Relaxed structures: R-3c Ga2O3(0001) on R-3m Sb2Te3(0001)

3 cells of Ga2O3(0001) on 4 of Sb2Te3(0001), with [1-100] along [1-210]; the film is strained by −0.8% and −0.8% in the plane and +0.7% along its normal. The learned potential PET-MAD placed the film on the substrate, for up to three pairs of terminations. DFT then relaxed up to 6 Å on each side of the interface, with the rest of the substrate held and the rest of the film rigid, and the same atoms of each slab alone.

The interface (48 Ga, 72 O, 24 Sb and 36 Te atoms), relaxed in r2SCAN+rVV10:
180
Lattice="8.5641 0 0 -4.2821 7.4168 0 0 0 60.48" pbc="T T F"
Te 0.005 0 6.71
Te 4.287 0 6.71
Te -2.136 3.709 6.71
Te 2.146 3.709 6.71
Sb 2.145 1.239 8.402
Sb 6.427 1.239 8.402
Sb 0.004 4.948 8.402
Sb 4.286 4.948 8.402
Te 0.002 2.474 10.374
Te 4.284 2.474 10.374
Te -2.139 6.183 10.374
Te 2.143 6.183 10.374
Sb 0 0 12.341
Sb 4.282 0 12.341
Sb -2.141 3.708 12.341
Sb 2.141 3.708 12.341
Te 2.141 1.236 14.042
Te 6.423 1.236 14.042
Te 0 4.944 14.042
Te 4.282 4.944 14.042
Te 0 2.472 17.071
Te 4.282 2.472 17.071
Te -2.141 6.181 17.071
Te 2.141 6.181 17.071
Sb 0 0 18.772
Sb 4.282 0 18.772
Sb -2.141 3.708 18.772
Sb 2.141 3.708 18.772
Te 2.141 1.236 20.746
Te 6.423 1.236 20.746
Te 0 4.944 20.746
Te 4.282 4.944 20.746
Sb 0 2.472 22.72
Sb 4.282 2.472 22.72
Sb -2.141 6.181 22.72
Sb 2.141 6.181 22.72
Te 0 0 24.421
Te 4.282 0 24.421
Te -2.141 3.708 24.421
Te 2.141 3.708 24.421
Te 2.141 1.236 27.45
Te 6.423 1.236 27.45
Te 0 4.944 27.45
Te 4.282 4.944 27.45
Sb 0 2.472 29.151
Sb 4.282 2.472 29.151
Sb -2.141 6.181 29.151
Sb 2.141 6.181 29.151
Te 0.006 0.003 31.109
Te 4.267 0.005 31.11
Te 2.133 3.738 31.14
Te 6.416 3.674 31.151
Sb 2.145 1.201 33.088
Sb 6.432 1.37 33.071
Sb 0.076 4.893 33.139
Sb 4.214 4.918 33.168
Te -0.014 2.491 34.826
Te 4.287 2.488 34.813
Te -2.16 6.226 34.792
Te 2.122 6.077 34.863
Ga 2.076 4.819 37.527
Ga -2.212 7.244 37.519
O 4.855 1.389 37.835
O -0.66 1.491 37.827
O 2.009 1.593 37.793
Ga 6.347 2.337 37.759
O 0.59 3.873 37.816
O 3.617 3.969 37.817
O -2.265 4.107 37.799
O 4.846 6.341 37.844
O -0.647 6.451 37.85
O 2.005 6.562 37.91
Ga 3.479 2.323 38.732
Ga -0.773 4.805 38.741
Ga 3.507 7.271 38.776
Ga 0.655 2.323 39.07
Ga 4.921 4.807 39.082
Ga 0.634 7.269 39.117
O 0.535 0.636 40.09
O 6.447 0.625 40.099
O 3.502 0.805 40.093
O 2.171 3.077 40.073
O 4.83 3.099 40.058
O -0.782 3.258 40.054
O -2.112 5.551 40.086
O 0.527 5.565 40.105
O 3.516 5.741 40.107
Ga 2.073 4.793 40.939
Ga -2.217 7.268 40.939
Ga 6.353 2.336 40.96
Ga 3.494 2.319 41.503
Ga -0.782 4.807 41.503
Ga 3.496 7.271 41.52
O 2.072 1.358 42.345
O 5.046 1.584 42.346
O 7.651 1.573 42.349
O -2.204 3.833 42.34
O 0.765 4.047 42.339
O 3.372 4.037 42.339
O 2.073 6.301 42.349
O -3.516 6.524 42.348
O -0.914 6.519 42.346
Ga 0.642 2.327 43.175
Ga 4.924 4.799 43.175
Ga 0.642 7.272 43.175
Ga 6.352 2.327 43.753
Ga 2.07 4.8 43.753
Ga -2.212 7.272 43.753
O 3.624 0.607 44.59
O 6.224 0.607 44.59
O 0.644 0.825 44.59
O -0.658 3.079 44.59
O 1.942 3.079 44.59
O 4.926 3.297 44.59
O -2.34 5.552 44.59
O 3.624 5.551 44.59
O 0.644 5.769 44.59
Ga 3.496 2.328 45.426
Ga -0.786 4.8 45.426
Ga 3.496 7.273 45.426
Ga 0.641 2.328 46.005
Ga 4.924 4.8 46.005
Ga 0.641 7.272 46.005
O 7.779 1.359 46.841
O 2.195 1.577 46.841
O 4.797 1.575 46.842
O 3.497 3.831 46.841
O -2.087 4.049 46.841
O 0.515 4.048 46.842
O -0.785 6.303 46.841
O 2.195 6.521 46.841
O 4.797 6.52 46.842
Ga 6.351 2.327 47.679
Ga 2.069 4.799 47.679
Ga -2.213 7.272 47.679
Ga 3.498 2.327 48.257
Ga -0.784 4.8 48.257
Ga 3.498 7.272 48.257
O 0.769 0.607 49.094
O 3.37 0.607 49.095
O 6.353 0.825 49.095
O -0.912 3.079 49.095
O 5.051 3.079 49.094
O 2.071 3.297 49.095
O 0.769 5.551 49.094
O 3.37 5.552 49.095
O -2.211 5.769 49.095
Ga 0.641 2.329 49.936
Ga 4.923 4.801 49.936
Ga 0.641 7.273 49.936
Ga 6.351 2.327 50.493
Ga 2.069 4.8 50.493
Ga -2.213 7.272 50.493
O 4.917 1.385 51.355
O -0.679 1.557 51.356
O 1.971 1.567 51.357
O 0.635 3.857 51.355
O -2.311 4.04 51.357
O 3.603 4.029 51.356
O -3.647 6.33 51.355
O -0.679 6.502 51.356
O 1.971 6.512 51.357
Ga 3.497 2.327 52.36
Ga -0.785 4.799 52.36
Ga 3.497 7.272 52.36
Ga 0.642 2.326 52.706
Ga 4.924 4.798 52.706
Ga 0.642 7.271 52.706
O 6.414 0.567 53.612
O 0.514 0.68 53.613
O 3.564 0.789 53.613
O 2.132 3.039 53.612
O 4.796 3.152 53.613
O -0.718 3.261 53.613
O -2.15 5.511 53.612
O 0.514 5.624 53.613
O 3.564 5.733 53.613
Ga 6.353 2.327 53.766
Ga 2.071 4.8 53.766
Ga -2.211 7.272 53.766

The strained slab of R-3c Ga2O3(0001) alone (48 Ga and 72 O atoms), relaxed in r2SCAN+rVV10:
120
Lattice="8.5641 0 0 -4.2821 7.4168 0 0 0 30.24" pbc="T T F"
Ga 6.352 2.326 7.115
Ga 2.07 4.798 7.115
Ga -2.212 7.27 7.115
O 4.857 1.392 7.23
O -0.656 1.498 7.229
O 2.008 1.615 7.23
O 0.575 3.864 7.23
O 3.626 3.971 7.23
O -2.274 4.087 7.23
O 4.857 6.336 7.23
O -0.656 6.443 7.229
O 2.008 6.56 7.23
Ga 3.497 2.326 8.134
Ga -0.785 4.798 8.134
Ga 3.497 7.271 8.134
Ga 0.642 2.326 8.48
Ga 4.924 4.798 8.48
Ga 0.642 7.27 8.48
O 0.539 0.624 9.482
O 6.45 0.615 9.483
O 3.502 0.794 9.482
O 2.168 3.087 9.482
O 4.822 3.096 9.482
O -0.78 3.266 9.482
O -2.114 5.56 9.482
O 0.54 5.569 9.482
O 3.502 5.738 9.482
Ga 6.352 2.326 10.357
Ga 2.069 4.798 10.357
Ga -2.212 7.27 10.357
Ga 3.497 2.326 10.899
Ga -0.785 4.798 10.899
Ga 3.498 7.27 10.899
O 2.077 1.359 11.746
O 5.045 1.578 11.745
O 7.652 1.567 11.746
O -2.205 3.831 11.746
O 3.37 4.04 11.746
O 0.763 4.051 11.746
O 2.076 6.303 11.746
O -3.519 6.522 11.745
O -0.912 6.512 11.746
Ga 0.642 2.325 12.577
Ga 4.924 4.798 12.577
Ga 0.642 7.27 12.577
Ga 6.353 2.326 13.155
Ga 2.07 4.798 13.155
Ga -2.212 7.27 13.155
O 3.624 0.605 13.992
O 6.224 0.605 13.993
O 0.644 0.823 13.993
O -0.658 3.077 13.992
O 1.942 3.078 13.993
O 4.926 3.295 13.993
O -2.34 5.55 13.993
O 3.624 5.549 13.992
O 0.644 5.767 13.993
Ga 3.497 2.326 14.829
Ga -0.786 4.799 14.829
Ga 3.497 7.271 14.829
Ga 0.642 2.326 15.407
Ga 4.924 4.798 15.407
Ga 0.642 7.27 15.407
O 7.779 1.357 16.243
O 2.195 1.575 16.244
O 4.797 1.574 16.245
O 3.497 3.829 16.243
O -2.087 4.047 16.244
O 0.515 4.046 16.245
O -0.785 6.301 16.243
O 2.195 6.52 16.244
O 4.797 6.518 16.245
Ga 6.352 2.325 17.082
Ga 2.07 4.798 17.082
Ga -2.212 7.27 17.082
Ga 3.498 2.326 17.659
Ga -0.784 4.798 17.659
Ga 3.498 7.27 17.659
O 0.769 0.605 18.496
O 3.37 0.605 18.497
O 6.353 0.823 18.497
O -0.912 3.078 18.497
O 5.051 3.077 18.496
O 2.071 3.295 18.497
O 0.769 5.549 18.496
O 3.37 5.55 18.497
O -2.211 5.767 18.497
Ga 0.641 2.327 19.338
Ga 4.923 4.799 19.338
Ga 0.641 7.271 19.338
Ga 6.351 2.325 19.895
Ga 2.069 4.798 19.895
Ga -2.213 7.27 19.895
O 4.917 1.383 20.758
O -0.679 1.555 20.758
O 1.971 1.565 20.76
O 0.635 3.856 20.758
O -2.311 4.038 20.76
O 3.603 4.028 20.758
O -3.647 6.328 20.758
O -0.679 6.5 20.758
O 1.971 6.51 20.76
Ga 3.497 2.325 21.762
Ga -0.785 4.798 21.762
Ga 3.497 7.27 21.762
Ga 0.642 2.324 22.108
Ga 4.924 4.797 22.108
Ga 0.642 7.269 22.108
O 6.414 0.565 23.014
O 0.514 0.678 23.015
O 3.564 0.787 23.015
O 2.132 3.037 23.014
O 4.796 3.15 23.015
O -0.718 3.259 23.015
O -2.15 5.509 23.014
O 0.514 5.623 23.015
O 3.564 5.731 23.015
Ga 6.353 2.325 23.168
Ga 2.071 4.798 23.168
Ga -2.211 7.27 23.168
